Tetragonal SrPtMg2Si from first principles

This crystal was modelled from SrPtAl2Si (I4mm; itself a constructed crystal) by replacing Al by Mg.

How was it computed?
r2SCAN: meta-GGA DFT (our DFT code), gave the structure
PBEsol: plane-wave DFT (our DFT code), relaxed for itself

Computing times, on virtual CPUs of a shared AMD EPYC server
Method | k-points | One run
r2SCAN (our DFT code) | 10×10×10 | 85 s on 1 CPU
PBEsol (our DFT code) | 10×10×10 | 56 s on 1 CPU
rMS-RPBEl (VASP) | 10×10×10 | not given
r2SCAN+rVV10 (VASP) | 10×10×10 | not given
HISS (our DFT code) | 8×8×8 | 83 s on 6 CPUs
HSE06 (our DFT code) | 8×8×8 | 73 s on 6 CPUs
One run is the wall time to compute the 5-atom cell from scratch, at fixed geometry with those k-points, plus any analysis of its bands, orbitals and charges, which differs between methods.

The plasma energy is the unscreened one, from the bands' slopes on the Fermi surface, which was sampled on a fine grid of its own, and not on the k-mesh. It is not the plasmon's energy, which is shifted by transitions between bands. Among metals that have been measured, Drude fits to optical data mostly come within 10% of such values for simple and noble metals. They are up to about 40% lower for transition metals and their compounds, and lower still for strongly correlated ones. The mean over directions is a root mean square, and can be far from the value in any one direction: here the values in the basal plane and along c differ by a factor of up to 1.9. Spin-orbit coupling can matter with Pt: in tests on metals with 5d elements, it lowered the plasma energy by 5% typically and 17% at most. The resistivity is only the part that phonons cause in a perfect, ordered crystal, by the Boltzmann equation with harmonic phonons and no thermal expansion. In tests, half of 74 compounds measured 1.1 to 2 times r2SCAN's value, or 1.2 to 2.1 times PBEsol's, in part from their defects. A quarter measured more, carbides often several times as much, and a few about a third less than was computed. Spin-orbit coupling is left out, and can matter with Pt: in tests with Ta, W, Re, Ir and Pt, leaving it out put the resistivity 4 to 36% low. The mean over directions is the inverse of the mean conductivity, and is near a polycrystal's value.

Where are the atoms?
Tetragonal, I4mm (No. 107), with a = 4.455 Å, c = 11.157 Å
Mg 4b (0, 1/2, 0.2585)
Si 2a (0, 0, 0.4054)
Sr 2a (0, 0, 0.0053)
Pt 2a (0, 0, 0.6182)

What does the calculation predict?
Formation energy (eV/atom): r2SCAN gives −0.653, PBEsol gives −0.585
Volume per atom (Å³): r2SCAN gives 22.14, PBEsol gives 21.77
Resistivity from phonons at 300 K (mean over directions), in μΩ cm: r2SCAN gives 13.2, PBEsol gives 14.1
Drude plasma energy (mean over directions), in eV: r2SCAN gives 4.50, PBEsol gives 4.52

It has no band gap in r2SCAN. It has none in HISS or HSE06 either.

What is known of its stability?
At 0 K, r2SCAN finds no imaginary vibration in a supercell of 135 atoms.